Relaxed structures: SnSb4Se7

In SnSb4Se7, one Sn atom in 4 was replaced by Al or In. All runs used one cell of 48 atoms, in which the atoms and the lattice relaxed.

SnSb4Se7 (P21/m), relaxed in LDA (CP2K):
{"group": "P2_1/m", "cell": {"a": 11.064, "b": 3.996, "c": 14.728, "beta": 104.23}, "sites": [["Sb", "2e", 0.1579, 0.25, 0.5373], ["Sb", "2e", 0.1658, 0.25, 0.9823], ["Sb", "2e", 0.4208, 0.75, 0.8754], ["Sb", "2e", 0.4525, 0.25, 0.3836], ["Se", "2e", 0.0177, 0.75, 0.892], ["Se", "2e", 0.027, 0.75, 0.6196], ["Se", "2e", 0.2442, 0.25, 0.822], ["Se", "2e", 0.2729, 0.25, 0.2317], ["Se", "2e", 0.2782, 0.75, 0.4559], ["Se", "2e", 0.3792, 0.75, 0.0433], ["Se", "2e", 0.4286, 0.25, 0.6811], ["Sn", "2e", 0.1187, 0.75, 0.2788]]}

Al substituting for Sn in SnSb4Se7 (P21/m), 1 in 4, relaxed in r2SCAN+rVV10 (our DFT code):
48
Lattice="0 -8.102 0 11.6696 0 0.0638 -3.6911 4.051 14.1357" pbc="T T T"
Sb 9.64 -5.064 0.408
Sb 9.64 -1.013 0.407
Se 4.305 -5.064 0.669
Se 4.31 -1.013 0.678
Se 10.956 -7.091 1.566
Se 10.956 -3.036 1.566
Sb 6.242 -7.089 1.751
Sb 6.242 -3.039 1.751
Se 8.041 -5.064 2.54
Se 8.032 -1.013 2.535
Se 1.995 -6.829 3.509
Se 1.995 -3.298 3.509
Sn 0.302 -1.013 3.965
Se 5.078 -1.013 4.429
Se 5.253 -5.064 4.527
Al 0.566 -5.064 4.66
Se -1.282 -3.279 5.315
Se -1.282 1.254 5.315
Sb 3.763 -3.088 5.44
Sb 3.763 1.063 5.44
Sb 8.351 -5.064 6.408
Se 1.441 -1.013 6.536
Sb 7.923 -1.013 6.511
Se 1.592 -5.064 6.828
Se 6.58 -3.04 7.546
Se 6.58 1.014 7.546
Sb -0.101 -3.01 7.685
Sb -0.101 0.984 7.685
Se -2.091 -1.013 8.469
Se -2.071 -5.064 8.614
Sb 4.185 -1.013 8.735
Sb 4.179 -5.064 8.78
Se 2.735 -3.022 9.686
Se 2.735 0.997 9.686
Sn 7.666 -3.024 10.173
Sn 7.666 0.998 10.173
Se 5.756 -1.013 10.785
Se 5.797 3.038 10.787
Se -0.123 -3.038 11.651
Se -0.123 1.012 11.651
Sb 1.691 -1.013 12.449
Sb 1.663 3.038 12.441
Se -3.036 -1.013 12.622
Se -3.031 3.038 12.622
Se 3.6 -3.035 13.515
Se 3.6 1.01 13.515
Sb -1.716 -3.036 13.791
Sb -1.716 1.01 13.791

Al substituting for Sn in SnSb4Se7 (P21/m), 1 in 4, relaxed in rVV10 (our DFT code):
48
Lattice="0 -8.2897 0 11.646 0 0.0503 -3.7017 4.1449 14.4467" pbc="T T T"
Sb 9.643 -1.036 0.335
Sb 9.639 -5.181 0.358
Se 4.238 -5.181 0.683
Se 4.24 -1.036 0.699
Se 10.965 -7.266 1.575
Se 10.965 -3.096 1.575
Sb 6.273 -7.252 1.795
Sb 6.273 -3.11 1.795
Se 8.067 -5.181 2.614
Se 8.059 -1.036 2.598
Se 1.977 -6.972 3.513
Se 1.977 -3.39 3.513
Sn 0.25 -1.036 4.025
Se 5.15 -1.036 4.493
Se 5.324 -5.181 4.608
Al 0.546 -5.181 4.714
Se -1.339 -3.361 5.393
Se -1.339 1.288 5.393
Sb 3.767 -3.153 5.501
Sb 3.767 1.08 5.501
Sb 8.262 -5.181 6.576
Se 1.493 -1.036 6.646
Sb 7.889 -1.036 6.649
Se 1.634 -5.181 6.897
Se 6.499 -3.095 7.728
Se 6.499 1.022 7.728
Sb -0.082 -3.082 7.816
Sb -0.082 1.009 7.816
Se -2.061 -1.036 8.692
Se -2.045 -5.181 8.838
Sb 4.158 -5.181 9.029
Sb 4.145 -1.036 8.969
Se 2.627 -3.105 9.9
Se 2.627 1.033 9.9
Sn 7.672 -3.09 10.424
Sn 7.672 1.017 10.424
Se 5.707 -1.036 11.088
Se 5.762 3.109 11.1
Se -0.17 -3.108 11.886
Se -0.17 1.036 11.886
Sb 1.641 -1.036 12.716
Sb 1.607 3.109 12.71
Se -3.076 -1.036 12.91
Se -3.065 3.109 12.908
Se 3.631 -3.102 13.805
Se 3.631 1.029 13.805
Sb -1.737 -3.105 14.152
Sb -1.737 1.033 14.152

Al substituting for Sn in SnSb4Se7 (P21/m), 1 in 4, relaxed in LDA (CP2K):
48
Lattice="0 -8.0486 0 11.1902 0 0.0461 -3.5602 4.0243 13.9951" pbc="T T T"
Sb 9.267 -5.03 0.289
Sb 9.262 -1.006 0.27
Se 4.069 -5.03 0.659
Se 4.071 -1.006 0.675
Se 10.555 -7.056 1.544
Se 10.555 -3.005 1.544
Sb 6.012 -7.039 1.772
Sb 6.012 -3.021 1.772
Se 7.777 -5.03 2.544
Se 7.77 -1.006 2.532
Se 1.914 -6.783 3.384
Se 1.914 -3.278 3.384
Sn 0.237 -1.006 3.895
Se 5.019 -1.006 4.392
Al 0.468 -5.03 4.518
Se 5.161 -5.03 4.464
Se 9.857 -3.234 5.245
Se 9.857 1.221 5.245
Sb 3.616 -3.062 5.386
Sb 3.616 1.05 5.386
Sb 7.886 -5.03 6.359
Se 1.463 -1.006 6.413
Sb 7.589 -1.006 6.415
Se 1.571 -5.03 6.655
Se 6.207 -3.017 7.52
Se 6.207 1.005 7.52
Sb -0.096 -2.998 7.59
Sb -0.096 0.986 7.59
Se -1.996 -1.006 8.488
Se -1.962 -5.03 8.596
Sb 3.978 -1.006 8.618
Sb 3.986 -5.03 8.694
Se 2.478 -3.005 9.58
Se 2.478 0.993 9.58
Sn 7.387 -2.998 10.1
Sn 7.387 0.986 10.1
Se 5.488 -1.006 10.73
Se 5.536 3.018 10.751
Se -0.174 -3.018 11.5
Se -0.174 1.005 11.5
Sb 1.596 -1.006 12.275
Sb 1.577 3.018 12.279
Se -2.957 -1.006 12.48
Se -2.946 3.018 12.478
Se 3.518 -3.013 13.374
Se 3.518 1.001 13.374
Sb -1.67 -3.016 13.765
Sb -1.67 1.004 13.765

In substituting for Sn in SnSb4Se7 (P21/m), 1 in 4, relaxed in r2SCAN+rVV10 (our DFT code):
48
Lattice="0 -8.0217 0 11.6439 0 0.0322 -3.7262 4.0108 14.2373" pbc="T T T"
Sb 9.618 -5.014 0.39
Sb 9.611 -1.003 0.431
Se 4.329 -5.014 0.647
Se 4.319 -1.003 0.647
Se 10.955 -6.989 1.599
Se 10.955 -3.038 1.599
Sb 6.241 -7.018 1.768
Sb 6.241 -3.009 1.768
Se 8.039 -5.014 2.543
Se 8.041 -1.003 2.567
Se 2.261 -7.002 3.353
Se 2.261 -3.026 3.353
Sn 0.406 -1.003 3.989
In 0.36 -5.014 4.075
Se 5.283 -5.014 4.57
Se 5.289 -1.003 4.583
Sb 3.764 -3.017 5.452
Se 10.067 -3.048 5.471
Sb 3.764 1.012 5.452
Se 10.067 1.042 5.471
Sb 8.178 -5.014 6.544
Se 1.471 -5.014 6.64
Se 1.441 -1.003 6.554
Sb 8.079 -1.003 6.58
Sb -0.179 -3.014 7.662
Se 6.506 -3.008 7.672
Sb -0.179 1.008 7.662
Se 6.506 1.002 7.672
Se -2.079 -5.014 8.724
Se -2.107 -1.003 8.718
Sb 4.103 -5.014 8.796
Sb 4.142 -1.003 8.797
Se 2.629 -2.996 9.708
Se 2.629 0.991 9.708
Sn 7.547 -3.004 10.238
Sn 7.547 0.998 10.238
Se 5.644 -1.003 10.897
Se 5.642 3.008 10.88
Se -0.153 -3.006 11.735
Se -0.153 1.001 11.735
Sb 1.66 -1.003 12.513
Sb 1.659 3.008 12.518
Se -3.065 -1.003 12.737
Se -3.063 3.008 12.746
Se 3.577 -3.015 13.634
Se 3.577 1.01 13.634
Sb -1.702 -3.007 13.898
Sb -1.702 1.002 13.898

In substituting for Sn in SnSb4Se7 (P21/m), 1 in 4, relaxed in rVV10 (our DFT code):
48
Lattice="0 -8.2072 0 11.5591 0 -0.0142 -3.7569 4.1036 14.6739" pbc="T T T"
Sb 9.568 -5.13 0.304
Sb 9.577 -1.026 0.324
Se 4.234 -5.13 0.639
Se 4.23 -1.026 0.643
Se 10.925 -7.166 1.572
Se 10.925 -3.093 1.572
Sb 6.243 -7.18 1.791
Sb 6.243 -3.079 1.791
Se 8.037 -5.13 2.594
Se 8.037 -1.026 2.603
Se 2.272 -7.179 3.382
Se 2.272 -3.08 3.382
Sn 0.354 -1.026 4.088
In 0.346 -5.13 4.155
Se 5.348 -5.13 4.664
Se 5.358 -1.026 4.675
Sb 3.773 -3.082 5.551
Se 9.876 -3.105 5.569
Sb 3.773 1.03 5.551
Se 9.876 1.053 5.569
Se 1.478 -1.026 6.708
Se 1.508 -5.13 6.789
Sb 8.013 -5.13 6.782
Sb 7.999 -1.026 6.766
Sb -0.178 -3.084 7.853
Se 6.344 -3.076 7.925
Sb -0.178 1.032 7.853
Se 6.344 1.025 7.925
Se -2.031 -5.13 9.042
Se -2.053 -1.026 9.028
Sb 3.999 -5.13 9.088
Sb 4.018 -1.026 9.095
Se 2.451 -3.068 10.004
Se 2.451 1.016 10.004
Sn 7.463 -3.077 10.547
Sn 7.463 1.025 10.547
Se 5.525 -1.026 11.261
Se 5.523 3.078 11.256
Se -0.256 -3.078 12.072
Se -0.256 1.027 12.072
Sb 1.552 -1.026 12.877
Sb 1.542 3.078 12.88
Se -3.147 -1.026 13.128
Se -3.147 3.078 13.133
Se 3.552 -3.078 14.023
Se 3.552 1.027 14.023
Sb -1.773 -3.076 14.367
Sb -1.773 1.024 14.367

In substituting for Sn in SnSb4Se7 (P21/m), 1 in 4, relaxed in LDA (CP2K):
48
Lattice="0 -7.9722 0 11.1039 0 0.0041 -3.5875 3.9861 14.1845" pbc="T T T"
Sb 9.193 -4.983 0.257
Sb 9.202 -0.997 0.281
Se 4.051 -4.983 0.63
Se 4.047 -0.997 0.635
Se 10.502 -6.957 1.571
Se 10.502 -3.009 1.571
Sb 5.974 -6.974 1.785
Sb 5.974 -2.991 1.785
Se 7.74 -4.983 2.542
Se 7.737 -0.997 2.552
Se 2.174 -6.965 3.279
Se 2.174 -3 3.279
In 0.306 -4.983 4.011
Sn 0.33 -0.997 3.952
Se 5.18 -4.983 4.522
Se 5.187 -0.997 4.532
Sb 3.624 -2.995 5.436
Se 9.499 -3.024 5.359
Sb 3.624 1.002 5.436
Se 9.499 1.031 5.359
Se 1.487 -4.983 6.539
Sb 7.706 -4.983 6.537
Se 1.457 -0.997 6.475
Sb 7.698 -0.997 6.51
Sb -0.158 -2.995 7.629
Sb -0.158 1.002 7.629
Se 6.075 -2.988 7.688
Se 6.075 0.995 7.688
Sb 3.858 -4.983 8.725
Sb 3.882 -0.997 8.731
Se -1.936 -4.983 8.78
Se -1.958 -0.997 8.759
Se 2.333 -2.979 9.671
Se 2.333 0.986 9.671
Sn 7.196 -2.991 10.213
Sn 7.196 0.998 10.213
Se 5.324 -0.997 10.895
Se 5.321 2.99 10.892
Se -0.234 -2.991 11.659
Se -0.234 0.998 11.659
Sb 1.541 -0.997 12.42
Sb 1.53 2.99 12.426
Se -3.004 -0.997 12.655
Se -3.006 2.99 12.663
Se 3.456 -2.991 13.57
Se 3.456 0.998 13.57
Sb -1.682 -2.988 13.942
Sb -1.682 0.995 13.942
